Relaxed structures from a DFT study of a vacancy of O beside a vacancy of O in the same plane in free-standing monolayer SnO

They can include metastable forms and reference structures, such as a clean host or a free molecule. Learned potentials proposed many of the starting structures, and made any amorphous part.

A slab (O48Sn50, charge -2), relaxed in HSE06:
98
Lattice="18.8887 0 0 0 18.8887 0 0 0 18" pbc="T T F"
Sn 16.683 16.858 7.542
Sn 2.206 1.758 7.818
Sn 5.868 1.987 7.76
Sn 1.713 17.174 7.818
Sn 17.139 1.567 7.913
Sn 9.383 2.06 7.933
Sn 13.189 2.059 7.883
Sn 9.384 5.854 7.904
Sn 13.424 9.264 7.936
Sn 17.101 9.457 7.9
Sn 13.12 13.03 7.916
Sn 16.875 13.357 7.872
Sn 1.783 13.47 7.895
Sn 5.785 16.958 7.905
Sn 9.484 16.967 7.934
Sn 17.313 5.395 7.999
Sn 1.891 5.608 8.005
Sn 13.432 5.553 7.966
Sn 5.452 5.798 7.965
Sn 9.452 9.3 7.969
Sn 1.781 9.6 7.972
Sn 5.48 9.58 8.012
Sn 9.555 13.037 7.993
Sn 5.652 13.212 8.022
O 18.634 16.4 8.021
Sn 13.112 17.026 8.092
O 6.275 0.038 8.457
O 15.213 2.161 8.609
O 16.445 18.605 8.734
O 4.094 1.76 8.93
O 11.424 5.782 8.896
O 17.123 7.458 8.898
O 9.414 0.068 8.96
O 1.981 3.596 8.969
O 7.382 5.91 8.969
O 1.874 7.664 9.049
O 11.505 9.163 8.974
O 7.432 9.414 9.038
O 17.04 11.456 8.977
O 14.985 13.086 8.982
O 3.671 13.286 8.989
O 13.045 14.937 8.962
O 9.619 14.996 8.992
O 16.488 15.277 8.988
O 1.973 15.367 9.032
O 13.143 0.328 9.111
O 5.627 3.945 9.081
O 9.365 4.105 9.075
O 13.579 7.365 9.128
O 5.384 7.697 9.133
O 15.312 9.405 9.133
O 13.256 11.112 9.09
O 1.674 11.56 9.054
O 7.758 13.071 9.146
O 18.732 13.535 9.077
O 7.661 16.801 9.111
O 7.602 2.139 9.174
O 11.122 2.101 9.155
O 17.499 3.27 9.232
O 13.217 3.805 9.228
O 15.495 5.366 9.16
O 0.142 5.643 9.21
O 18.842 9.512 9.184
O 3.593 9.692 9.181
O 9.539 11.029 9.183
O 11.299 17.083 9.206
O 3.632 5.671 9.317
O 9.414 7.567 9.303
O 5.626 11.418 9.27
O 11.336 12.96 9.271
O 5.75 14.886 9.303
O 4.211 17.164 9.303
O 14.373 16.983 9.744
Sn 18.734 15.525 9.944
Sn 0.986 0.178 10.042
Sn 7.549 0.04 10.112
Sn 11.24 0.169 10.24
Sn 15.379 3.529 10.207
Sn 3.827 3.673 10.227
Sn 11.281 3.948 10.235
Sn 7.493 4.006 10.23
Sn 15.413 7.405 10.226
Sn 0.028 7.538 10.239
Sn 11.456 7.452 10.233
Sn 15.175 11.304 10.205
Sn 18.783 11.568 10.229
Sn 15.014 18.884 10.239
Sn 7.397 7.622 10.263
Sn 3.602 7.67 10.329
Sn 11.425 11.054 10.287
Sn 7.58 11.245 10.299
Sn 3.595 11.554 10.278
Sn 7.669 14.999 10.281
Sn 11.325 15.007 10.266
Sn 14.856 15.003 10.307
Sn 3.789 15.285 10.264
Sn 0.355 3.179 10.442
Sn 3.932 0.116 10.458

A slab (O48Sn50, charge +2), relaxed in r2SCAN+rVV10:
98
Lattice="18.7767 0 0 0 18.7767 0 0 0 18" pbc="T T F"
Sn 2.01 16.849 7.541
Sn 13.012 1.831 7.711
Sn 16.862 1.78 7.692
Sn 2.021 13.009 7.715
Sn 17.004 13.264 7.75
Sn 13.043 16.84 7.734
Sn 17.015 16.935 7.703
Sn 9.486 5.648 7.847
Sn 13.29 5.62 7.832
Sn 5.574 9.165 7.806
Sn 1.826 9.3 7.839
Sn 16.87 9.54 7.819
Sn 5.571 13.059 7.775
Sn 9.268 13.122 7.819
Sn 13.14 13.238 7.792
Sn 9.283 16.882 7.795
Sn 1.768 1.864 7.912
Sn 9.416 1.956 7.855
Sn 5.563 5.522 7.904
Sn 16.934 5.642 7.916
Sn 9.399 9.323 7.852
Sn 13.262 9.488 7.865
Sn 5.637 17.12 7.877
Sn 5.654 1.93 7.986
Sn 1.661 5.549 7.963
O 2.126 15.036 8.62
O 14.986 1.747 8.689
O 5.572 11.098 8.841
O 15.098 16.93 8.774
O 0.338 17.018 8.838
O 9.389 0.025 8.925
O 17.042 0.045 8.937
O 13.194 3.678 8.923
O 7.525 5.582 8.943
O 16.847 7.579 8.88
O 0.195 13.211 8.889
O 11.187 13.17 8.915
O 15.114 13.351 8.881
O 5.478 15.219 8.879
O 11.148 16.825 8.921
O 3.545 17.35 8.898
O 13.067 18.687 8.912
O 3.525 5.489 9.044
O 11.444 5.678 8.982
O 13.361 7.528 8.974
O 3.702 9.202 9.011
O 7.456 9.219 8.977
O 11.369 9.419 8.988
O 18.706 9.48 9.01
O 1.951 11.191 8.983
O 9.296 11.223 9.011
O 13.205 11.428 9.019
O 16.953 11.467 8.973
O 7.31 13.122 9.027
O 9.223 14.975 9.004
O 17.123 15.174 8.963
O 3.614 1.817 9.081
O 11.271 1.872 9.06
O 7.586 1.98 9.084
O 17.121 3.3 9.114
O 9.506 3.844 9.088
O 15.198 5.437 9.124
O 5.534 7.311 9.118
O 1.684 7.459 9.089
O 9.472 7.476 9.092
O 3.824 13.077 9.104
O 13.12 15.077 9.052
O 7.481 16.981 9.077
O 1.548 3.63 9.151
O 5.545 3.728 9.224
O 15.097 9.556 9.152
O 5.684 0.128 9.314
O 18.547 5.62 9.373
Sn 0.223 15.108 10.028
Sn 14.995 18.727 10.018
Sn 0.133 0.017 10.065
Sn 15.033 3.534 10.127
Sn 7.402 11.16 10.133
Sn 11.264 11.321 10.148
Sn 0.053 11.372 10.147
Sn 3.735 15.01 10.079
Sn 15.082 15.137 10.097
Sn 11.239 18.718 10.139
Sn 11.382 3.78 10.2
Sn 3.644 7.406 10.243
Sn 7.512 7.415 10.207
Sn 11.398 7.525 10.18
Sn 15.104 7.593 10.22
Sn 3.791 11.121 10.17
Sn 15.087 11.491 10.187
Sn 7.383 15.035 10.165
Sn 11.168 15.009 10.153
Sn 3.818 0.087 10.324
Sn 7.658 0.057 10.284
Sn 3.632 3.719 10.298
Sn 7.607 3.823 10.265
Sn 18.643 7.655 10.271
Sn 18.663 3.811 10.459

A slab (O48Sn50, charge +2), relaxed in rev-vdW-DF2:
98
Lattice="19.0771 0 0 0 19.0771 0 0 0 18" pbc="T T F"
Sn 17.134 1.913 7.614
Sn 1.926 17.127 7.595
Sn 13.212 1.952 7.712
Sn 1.961 13.207 7.714
Sn 17.199 13.362 7.729
Sn 13.352 17.191 7.73
Sn 17.254 17.252 7.684
Sn 9.505 1.922 7.847
Sn 9.479 5.699 7.824
Sn 13.396 5.671 7.802
Sn 1.916 9.5 7.85
Sn 5.698 9.463 7.823
Sn 13.413 9.527 7.841
Sn 17.136 9.565 7.802
Sn 5.67 13.385 7.798
Sn 9.517 13.408 7.838
Sn 13.402 13.408 7.778
Sn 9.554 17.137 7.798
Sn 1.837 1.843 7.918
Sn 5.627 5.625 7.905
Sn 17.304 5.706 7.9
Sn 9.509 9.505 7.855
Sn 5.706 17.314 7.891
Sn 5.692 1.828 7.982
Sn 1.814 5.692 7.982
O 15.257 1.952 8.645
O 1.971 15.256 8.637
O 13.342 0.048 8.898
O 17.309 0.187 8.89
O 11.455 5.714 8.909
O 5.711 11.438 8.902
O 17.155 11.493 8.947
O 0.061 13.348 8.898
O 17.311 15.385 8.859
O 11.478 17.151 8.944
O 0.205 17.309 8.875
O 15.379 17.3 8.852
O 11.404 1.938 9.034
O 17.504 3.469 9.013
O 13.348 3.797 9.03
O 15.463 5.52 9.011
O 7.539 5.641 9.031
O 5.641 7.528 9.041
O 13.473 7.522 9.001
O 17.18 7.643 8.966
O 7.58 9.487 9.046
O 11.487 9.503 9.002
O 19.042 9.586 8.971
O 1.942 11.399 9.036
O 9.497 11.482 9.002
O 13.405 11.498 8.958
O 3.806 13.341 9.039
O 11.485 13.404 8.953
O 7.511 13.463 9.002
O 15.344 13.458 8.961
O 13.445 15.342 8.972
O 5.52 15.466 8.992
O 7.638 17.187 8.97
O 3.478 17.518 8.991
O 9.581 19.048 8.963
O 3.674 1.718 9.121
O 7.641 1.86 9.101
O 1.704 3.677 9.121
O 9.506 3.834 9.058
O 3.674 5.603 9.143
O 1.846 7.638 9.106
O 9.499 7.579 9.051
O 3.829 9.492 9.055
O 15.274 9.547 9.101
O 9.53 15.27 9.093
O 5.603 3.684 9.151
O 19.015 5.728 9.366
O 5.729 19.032 9.359
Sn 15.288 0.079 10.022
Sn 0.094 15.296 10.019
Sn 0.072 0.062 10.086
Sn 15.279 3.671 10.112
Sn 11.476 11.48 10.148
Sn 3.681 15.277 10.104
Sn 15.357 15.359 10.098
Sn 11.432 3.846 10.202
Sn 7.582 7.576 10.225
Sn 11.468 7.576 10.165
Sn 15.315 7.6 10.206
Sn 3.85 11.419 10.203
Sn 7.572 11.457 10.163
Sn 15.287 11.522 10.18
Sn 19.067 11.486 10.155
Sn 7.589 15.314 10.2
Sn 11.506 15.285 10.179
Sn 11.479 19.064 10.152
Sn 3.73 3.735 10.319
Sn 7.632 3.793 10.272
Sn 3.786 7.623 10.273
Sn 19.024 7.777 10.291
Sn 7.775 19.033 10.287
Sn 19.063 3.856 10.405
Sn 3.854 19.068 10.394

A slab (O48Sn50, charge +1, net moment 1 μB), relaxed in rev-vdW-DF2:
98
Lattice="19.0771 0 0 0 19.0771 0 0 0 18" pbc="T T F"
Sn 1.907 17.131 7.656
Sn 1.618 1.795 7.831
Sn 9.692 1.935 7.842
Sn 13.53 1.886 7.81
Sn 9.595 5.6 7.844
Sn 2.1 13.231 7.792
Sn 5.722 13.417 7.84
Sn 17.191 17.04 7.837
Sn 9.594 17.245 7.846
Sn 17.2 1.848 7.927
Sn 5.65 1.863 7.935
Sn 5.623 5.475 7.864
Sn 1.731 5.7 7.898
Sn 13.447 5.84 7.856
Sn 17.186 5.915 7.947
Sn 5.727 9.359 7.853
Sn 2.034 9.513 7.898
Sn 9.391 9.458 7.868
Sn 13.28 9.639 7.894
Sn 17.227 9.666 7.899
Sn 13.246 13.325 7.89
Sn 17.265 13.321 7.862
Sn 9.362 13.417 7.868
Sn 13.357 17.027 7.859
Sn 5.698 17.441 7.889
O 2.081 15.258 8.719
O 5.766 11.403 8.826
O 7.686 1.907 8.933
O 13.539 3.872 8.923
O 7.61 5.465 8.928
O 15.28 13.338 8.936
O 0.175 17.179 8.928
O 13.469 18.978 8.934
O 3.536 1.764 9.002
O 11.674 1.926 8.993
O 1.555 3.679 8.976
O 17.156 3.871 8.966
O 3.607 5.508 9.021
O 11.556 5.72 9.015
O 5.663 7.324 9.016
O 9.48 7.474 9.017
O 0.121 9.648 9.025
O 11.272 9.56 9.031
O 15.249 9.691 9.003
O 9.287 11.442 8.964
O 0.222 13.311 8.955
O 11.235 13.342 9.02
O 9.433 15.362 9.036
O 5.608 15.589 8.986
O 15.276 16.965 9.007
O 7.655 17.393 8.967
O 3.543 17.532 8.989
O 17.143 18.916 9.004
O 9.699 0.087 9.051
O 15.344 1.858 9.141
O 9.684 3.751 9.136
O 15.321 5.897 9.128
O 1.915 7.631 9.074
O 13.335 7.77 9.081
O 17.216 7.835 9.143
O 3.955 9.408 9.148
O 2.142 11.405 9.091
O 3.961 13.392 9.143
O 13.276 15.134 9.149
O 17.328 15.194 9.101
O 11.477 17.139 9.074
O 5.566 3.636 9.208
O 7.52 9.348 9.151
O 13.228 11.5 9.164
O 17.259 11.52 9.155
O 7.462 13.509 9.154
O 5.685 0.114 9.346
O 19.009 5.814 9.287
Sn 0.041 0.11 10.078
Sn 0.192 15.254 10.122
Sn 3.782 15.364 10.143
Sn 11.603 0.013 10.194
Sn 3.588 3.682 10.222
Sn 7.683 3.712 10.229
Sn 11.634 3.812 10.197
Sn 15.291 3.863 10.221
Sn 7.58 7.394 10.204
Sn 3.81 7.471 10.245
Sn 11.4 7.624 10.21
Sn 3.991 11.397 10.241
Sn 7.506 11.411 10.202
Sn 0.154 11.497 10.244
Sn 11.247 11.458 10.22
Sn 15.254 11.519 10.242
Sn 15.274 15.15 10.232
Sn 7.551 15.451 10.21
Sn 15.288 18.949 10.218
Sn 3.761 0.079 10.344
Sn 7.775 0.103 10.254
Sn 18.913 3.838 10.27
Sn 0.039 7.792 10.321
Sn 15.251 7.812 10.271
Sn 11.345 15.24 10.254

A slab (O48Sn50), relaxed in rev-vdW-DF2:
98
Lattice="19.0771 0 0 0 19.0771 0 0 0 18" pbc="T T F"
Sn 16.972 16.976 7.572
Sn 1.792 1.719 7.651
Sn 17.357 1.775 7.791
Sn 13.529 1.99 7.767
Sn 9.639 2.077 7.82
Sn 5.467 5.521 7.811
Sn 9.495 5.615 7.811
Sn 1.813 5.712 7.809
Sn 13.567 5.78 7.817
Sn 17.348 5.863 7.834
Sn 9.4 9.32 7.822
Sn 5.689 9.485 7.784
Sn 13.311 9.451 7.827
Sn 2.004 9.72 7.79
Sn 17.271 9.702 7.823
Sn 13.137 13.198 7.802
Sn 17.071 13.301 7.75
Sn 2.058 13.516 7.767
Sn 13.278 17.209 7.823
Sn 1.873 17.28 7.811
Sn 5.639 1.799 7.915
Sn 9.486 13.346 7.88
Sn 5.882 13.49 7.852
Sn 9.631 17.313 7.89
Sn 5.819 17.37 8.012
O 18.971 16.514 8.117
O 1.672 3.611 8.824
O 17.365 3.811 8.825
O 11.573 5.701 8.823
O 0.047 13.451 8.812
O 17.259 18.789 8.831
O 13.416 0.141 8.947
O 15.488 1.869 8.926
O 7.678 2.007 8.92
O 11.599 2.133 8.922
O 7.4 5.512 8.862
O 5.521 7.462 8.882
O 1.942 7.744 8.856
O 11.299 9.303 8.95
O 15.301 9.603 8.908
O 9.401 11.275 8.895
O 5.841 11.471 8.863
O 15.049 13.182 8.869
O 16.891 15.139 8.916
O 13.181 15.16 8.859
O 9.712 0.224 8.992
O 3.532 1.566 8.989
O 13.636 3.892 8.986
O 15.526 5.824 9.05
O 17.348 7.829 8.996
O 3.875 9.621 9.041
O 0.149 9.771 8.988
O 13.151 11.269 9.048
O 2.074 11.654 8.989
O 4.031 13.488 8.995
O 2.096 15.37 8.997
O 9.579 15.354 8.985
O 15.066 17.109 9.047
O 5.429 3.602 9.09
O 3.569 5.57 9.106
O 9.398 7.371 9.081
O 13.462 7.621 9.095
O 7.503 9.321 9.051
O 17.194 11.548 9.103
O 11.283 13.232 9.135
O 5.871 15.461 9.064
O 11.494 17.281 9.147
O 7.791 17.401 9.139
O 9.572 3.906 9.185
O 0.079 5.812 9.168
O 7.695 13.419 9.187
O 3.902 17.369 9.187
O 5.817 0.167 9.409
Sn 0.133 0.279 9.864
Sn 19.009 15.362 9.89
Sn 15.497 3.806 10.121
Sn 7.439 7.41 10.14
Sn 3.735 7.63 10.145
Sn 3.95 11.566 10.149
Sn 0.108 11.661 10.147
Sn 15.077 15.15 10.102
Sn 15.394 19.015 10.114
Sn 11.596 0.193 10.182
Sn 3.531 3.628 10.165
Sn 7.557 3.786 10.19
Sn 19.05 3.779 10.192
Sn 11.613 3.917 10.156
Sn 11.431 7.488 10.158
Sn 15.408 7.737 10.189
Sn 0.131 7.827 10.181
Sn 11.277 11.259 10.182
Sn 7.599 11.354 10.171
Sn 15.182 11.426 10.16
Sn 11.431 15.255 10.203
Sn 3.894 15.358 10.229
Sn 7.858 0.204 10.291
Sn 7.743 15.387 10.268
Sn 3.912 0.003 10.428

A slab (O48Sn50, charge -1, net moment 1 μB), relaxed in r2SCAN+rVV10:
98
Lattice="18.7767 0 0 0 18.7767 0 0 0 18" pbc="T T F"
Sn 16.586 16.686 7.612
Sn 1.889 1.769 7.674
Sn 5.717 1.856 7.792
Sn 13.213 2.041 7.845
Sn 9.46 2.062 7.845
Sn 5.425 5.575 7.811
Sn 9.369 5.697 7.843
Sn 5.493 9.415 7.846
Sn 12.974 12.911 7.836
Sn 16.822 13.183 7.839
Sn 1.904 13.379 7.843
Sn 13 16.873 7.848
Sn 17.105 1.644 7.949
Sn 1.811 5.603 7.891
Sn 13.379 5.624 7.946
Sn 9.314 9.196 7.872
Sn 13.258 9.25 7.919
Sn 1.87 9.545 7.889
Sn 17.018 9.476 7.906
Sn 9.384 12.997 7.903
Sn 5.71 13.219 7.903
Sn 9.455 16.939 7.878
Sn 5.774 16.976 7.948
Sn 1.788 17.065 7.87
Sn 17.144 5.503 7.996
O 18.579 16.363 8.181
O 16.526 18.51 8.681
O 3.764 1.69 8.816
O 12.908 14.831 8.841
O 9.487 0.139 8.927
O 13.108 0.169 8.915
O 15.144 1.987 8.886
O 1.783 3.593 8.878
O 7.321 5.643 8.877
O 11.373 5.72 8.892
O 5.387 7.472 8.926
O 11.281 9.139 8.935
O 14.843 12.989 8.912
O 9.46 14.968 8.942
O 7.627 2.041 9.012
O 11.276 2.097 9.045
O 5.523 3.684 9
O 17.08 7.538 8.987
O 1.876 7.592 8.964
O 7.344 9.255 8.991
O 9.328 11 9.036
O 5.63 11.313 9.02
O 1.889 11.482 9.006
O 3.823 13.287 9.005
O 18.771 13.354 8.97
O 16.567 14.98 9.048
O 5.87 0.111 9.059
O 9.394 3.976 9.096
O 3.598 5.526 9.124
O 15.184 9.404 9.088
O 0.069 9.547 9.13
O 3.692 9.514 9.119
O 13.08 11.049 9.12
O 16.954 11.399 9.084
O 7.606 13.073 9.139
O 5.79 15.062 9.101
O 2 15.223 9.051
O 7.684 16.949 9.145
O 11.262 16.946 9.148
O 3.98 17.05 9.149
O 17.248 3.54 9.181
O 13.261 3.844 9.18
O 15.337 5.519 9.168
O 9.289 7.411 9.192
O 13.396 7.435 9.18
O 11.154 12.897 9.163
O 14.601 16.774 9.204
O 0.131 5.629 9.281
Sn 0.686 0.329 10.019
Sn 18.653 15.286 9.984
Sn 3.666 3.575 10.119
Sn 14.989 18.71 10.093
Sn 7.682 0.134 10.211
Sn 11.317 0.144 10.168
Sn 7.455 3.851 10.164
Sn 11.315 3.905 10.221
Sn 7.307 7.425 10.161
Sn 11.312 7.42 10.217
Sn 3.655 7.528 10.203
Sn 11.204 11.013 10.234
Sn 7.466 11.147 10.21
Sn 15.026 11.264 10.221
Sn 3.743 11.429 10.202
Sn 0.045 11.507 10.212
Sn 11.231 14.927 10.19
Sn 14.753 14.88 10.175
Sn 7.64 15.023 10.246
Sn 3.812 15.157 10.231
Sn 3.896 0.065 10.291
Sn 15.229 3.632 10.266
Sn 15.275 7.492 10.266
Sn 0.094 7.605 10.257
Sn 0.204 3.615 10.388

A slab (O48Sn50, charge -1, net moment 1 μB), relaxed in rev-vdW-DF2:
98
Lattice="19.0771 0 0 0 19.0771 0 0 0 18" pbc="T T F"
Sn 16.842 16.827 7.617
Sn 1.8 1.82 7.727
Sn 17.35 1.74 7.939
Sn 5.735 1.845 7.896
Sn 9.715 2.029 7.912
Sn 13.574 2.023 7.887
Sn 5.564 5.535 7.855
Sn 9.532 5.657 7.891
Sn 1.857 5.753 7.877
Sn 9.344 9.367 7.916
Sn 5.696 9.529 7.89
Sn 13.3 9.46 7.947
Sn 2.067 9.7 7.898
Sn 17.288 9.653 7.934
Sn 13.098 13.108 7.87
Sn 9.442 13.347 7.95
Sn 17.107 13.253 7.872
Sn 2.046 13.548 7.886
Sn 13.29 17.101 7.874
Sn 9.664 17.301 7.942
Sn 13.542 5.819 7.957
Sn 17.368 5.808 8.018
Sn 5.802 13.573 7.965
Sn 1.711 17.359 7.961
Sn 5.758 17.394 8.025
O 16.632 18.824 8.34
O 18.799 16.682 8.456
O 3.687 1.73 8.872
O 1.718 3.715 8.861
O 7.489 5.539 8.94
O 5.588 7.465 8.927
O 15.034 13.101 8.888
O 0.101 13.428 8.945
O 13.119 15.038 8.899
O 13.472 0.073 8.961
O 7.755 1.991 8.99
O 11.535 5.779 8.974
O 2.027 7.762 8.992
O 11.252 9.356 9.015
O 15.31 9.596 9.007
O 9.325 11.306 8.997
O 5.795 11.551 8.953
O 9.594 15.347 9.036
O 9.751 0.167 9.095
O 15.457 2.029 9.082
O 11.651 2.075 9.071
O 5.579 3.648 9.14
O 13.559 3.96 9.119
O 3.668 5.577 9.118
O 0.183 9.737 9.051
O 2.112 11.615 9.07
O 3.96 13.557 9.149
O 2.019 15.443 9.059
O 15.036 16.879 9.133
O 7.792 17.37 9.118
O 9.634 3.891 9.193
O 17.411 3.907 9.167
O 15.475 5.852 9.166
O 9.373 7.446 9.153
O 13.427 7.677 9.242
O 17.352 7.815 9.152
O 7.46 9.386 9.192
O 3.943 9.616 9.186
O 13.14 11.243 9.207
O 17.229 11.509 9.207
O 11.231 13.171 9.201
O 7.65 13.488 9.244
O 16.916 14.96 9.161
O 5.802 15.523 9.184
O 11.541 17.231 9.204
O 3.829 17.443 9.17
O 5.836 0.158 9.301
O 0.162 5.877 9.264
Sn 0.413 0.474 10.077
Sn 18.945 15.343 10.081
Sn 15.404 18.942 10.054
Sn 3.632 3.646 10.172
Sn 7.615 3.781 10.24
Sn 7.447 7.428 10.225
Sn 3.819 7.604 10.23
Sn 15.19 11.405 10.25
Sn 0.146 11.622 10.236
Sn 15.026 15 10.204
Sn 11.659 0.128 10.252
Sn 7.813 0.166 10.302
Sn 15.475 3.848 10.297
Sn 11.615 3.92 10.261
Sn 11.389 7.554 10.267
Sn 15.404 7.745 10.311
Sn 0.18 7.827 10.292
Sn 11.225 11.257 10.282
Sn 7.548 11.423 10.267
Sn 3.946 11.597 10.262
Sn 11.417 15.207 10.258
Sn 7.721 15.448 10.314
Sn 3.814 15.488 10.305
Sn 3.78 0.128 10.383
Sn 0.107 3.827 10.365

A slab (O48Sn50, charge -2), relaxed in r2SCAN+rVV10:
98
Lattice="18.7767 0 0 0 18.7767 0 0 0 18" pbc="T T F"
Sn 16.66 16.538 7.479
Sn 1.816 2.113 7.842
Sn 17.076 1.676 7.92
Sn 1.896 5.806 7.908
Sn 13.184 16.756 7.949
Sn 13.424 1.743 8.034
Sn 9.348 17.061 8.045
Sn 9.569 1.821 8.118
Sn 5.647 1.944 8.08
Sn 5.706 5.45 8.063
Sn 9.556 5.46 8.132
Sn 16.838 5.711 8.074
Sn 5.751 9.324 8.065
Sn 9.249 9.338 8.098
Sn 2.018 9.379 8.087
Sn 12.981 9.482 8.137
Sn 16.853 9.483 8.096
Sn 12.904 13.032 8.052
Sn 1.987 13.224 8.11
Sn 9.182 13.288 8.052
Sn 5.515 13.352 8.108
Sn 1.44 17.115 8.123
Sn 5.381 17.228 8.128
O 16.265 18.482 8.07
Sn 13.22 5.623 8.16
Sn 16.922 13.115 8.32
O 18.331 16.193 8.693
O -0.001 6.123 8.782
O 3.636 1.983 9.024
O 1.683 3.958 9.015
O 2.027 15.212 9.006
O 15.135 16.312 8.977
O 5.781 7.312 9.15
O 0.05 9.397 9.133
O 5.701 11.333 9.075
O 9.113 11.341 9.096
O 14.786 13.008 9.13
O 12.897 14.912 9.086
O 11.302 16.967 9.113
O 7.41 17.1 9.148
O 11.532 1.704 9.208
O 7.621 1.931 9.176
O 15.288 1.858 9.206
O 13.306 3.649 9.16
O 7.64 5.386 9.197
O 3.792 5.578 9.161
O 9.385 7.358 9.218
O 14.905 9.578 9.188
O 9.287 15.217 9.203
O 5.419 15.336 9.242
O 13.435 18.567 9.194
O 2.055 7.579 9.303
O 13.064 7.66 9.287
O 16.727 7.657 9.262
O 4.013 9.319 9.274
O 11.007 9.421 9.31
O 2.055 11.138 9.3
O 10.984 13.149 9.255
O 7.349 13.406 9.295
O 3.519 17.353 9.342
O 9.455 0.036 9.361
O 5.602 0.239 9.369
O 9.648 3.614 9.355
O 5.626 3.682 9.42
O 17.073 3.989 9.351
O 11.413 5.577 9.388
O 14.934 5.695 9.448
O 7.489 9.299 9.418
O 12.861 11.265 9.414
O 16.952 11.27 9.399
O 0.273 13.119 9.359
O 3.773 13.202 9.396
Sn 0.342 0.716 10.004
Sn 15.456 18.496 10.018
O 16.817 14.245 10.058
Sn 3.615 3.781 10.322
Sn 0.01 7.547 10.301
Sn 11.156 15.087 10.335
Sn 7.509 0.105 10.429
Sn 11.532 3.597 10.437
Sn 15.214 3.683 10.418
Sn 7.549 7.325 10.407
Sn 3.899 7.43 10.387
Sn 0.142 11.22 10.444
Sn 3.888 11.256 10.413
Sn 10.966 11.312 10.437
Sn 14.891 11.301 10.45
Sn 7.403 11.357 10.384
Sn 14.834 14.812 10.448
Sn 18.709 15.051 10.417
Sn 3.594 15.343 10.406
Sn 7.371 15.292 10.376
Sn 11.506 18.685 10.383
Sn 3.515 0.336 10.521
Sn 0.098 3.714 10.521
Sn 7.618 3.652 10.458
Sn 11.221 7.506 10.455
Sn 14.952 7.633 10.456

A slab (O48Sn50, charge -2), relaxed in rev-vdW-DF2:
98
Lattice="19.0771 0 0 0 19.0771 0 0 0 18" pbc="T T F"
Sn 16.948 16.785 7.482
Sn 1.943 5.872 7.846
Sn 17.355 1.682 7.906
Sn 1.812 2.128 7.852
Sn 13.419 16.997 7.945
Sn 13.648 1.74 8.009
Sn 5.825 5.495 8.034
Sn 17.095 5.798 8.021
Sn 5.864 9.45 8.028
Sn 2.069 9.491 8.041
Sn 13.122 13.231 8.04
Sn 9.323 13.505 8.034
Sn 9.507 17.316 8.033
O 16.534 18.761 8.042
Sn 9.739 1.811 8.099
Sn 5.738 1.95 8.067
Sn 9.722 5.517 8.107
Sn 13.417 5.698 8.13
Sn 9.392 9.486 8.07
Sn 13.178 9.64 8.106
Sn 17.131 9.611 8.055
Sn 2.041 13.414 8.077
Sn 5.604 13.56 8.086
Sn 1.481 17.383 8.107
Sn 5.46 17.504 8.115
Sn 17.211 13.295 8.303
O -0.001 6.255 8.648
O 18.649 16.454 8.701
O 3.681 2.009 8.999
O 1.702 4.023 8.993
O 5.8 11.497 9.036
O 2.083 15.436 8.964
O 15.403 16.554 8.988
O 13.515 3.685 9.12
O 3.886 5.631 9.124
O 5.904 7.396 9.106
O 0.071 9.513 9.09
O 15.142 9.725 9.14
O 9.244 11.529 9.07
O 15.044 13.192 9.113
O 13.126 15.126 9.099
O 11.5 17.21 9.101
O 7.523 17.369 9.126
O 11.732 1.695 9.197
O 7.757 1.926 9.155
O 15.54 1.876 9.188
O 7.785 5.432 9.185
O 9.539 7.459 9.178
O 16.983 7.759 9.231
O 4.101 9.432 9.238
O 11.158 13.356 9.235
O 9.434 15.456 9.211
O 5.496 15.583 9.227
O 13.664 18.836 9.193
O 9.823 3.634 9.337
O 17.337 4.077 9.328
O 2.116 7.655 9.26
O 13.251 7.793 9.253
O 11.164 9.58 9.294
O 2.113 11.277 9.259
O 0.306 13.297 9.334
O 7.455 13.625 9.287
O 3.554 17.631 9.335
O 9.621 0.005 9.365
O 5.679 0.234 9.383
O 5.734 3.702 9.422
O 11.597 5.649 9.383
O 15.134 5.786 9.433
O 7.616 9.434 9.41
O 13.065 11.44 9.415
O 17.245 11.415 9.375
O 3.843 13.392 9.391
Sn 15.713 18.787 10.016
Sn 0.324 0.72 10.062
O 17.115 14.426 10.07
Sn 0.021 7.625 10.245
Sn 3.686 3.83 10.311
Sn 11.344 15.313 10.338
Sn 7.633 0.088 10.428
Sn 11.731 3.626 10.425
Sn 15.451 3.744 10.397
Sn 7.684 7.418 10.386
Sn 3.983 7.515 10.353
Sn 11.395 7.621 10.436
Sn 15.179 7.748 10.429
Sn 0.17 11.358 10.417
Sn 3.963 11.402 10.388
Sn 7.516 11.529 10.368
Sn 11.133 11.491 10.428
Sn 15.143 11.454 10.433
Sn 19.034 15.247 10.411
Sn 7.48 15.536 10.373
Sn 3.649 15.572 10.396
Sn 11.704 18.956 10.385
Sn 3.551 0.341 10.518
Sn 7.761 3.673 10.452
Sn 0.091 3.769 10.504
Sn 15.104 15.016 10.455
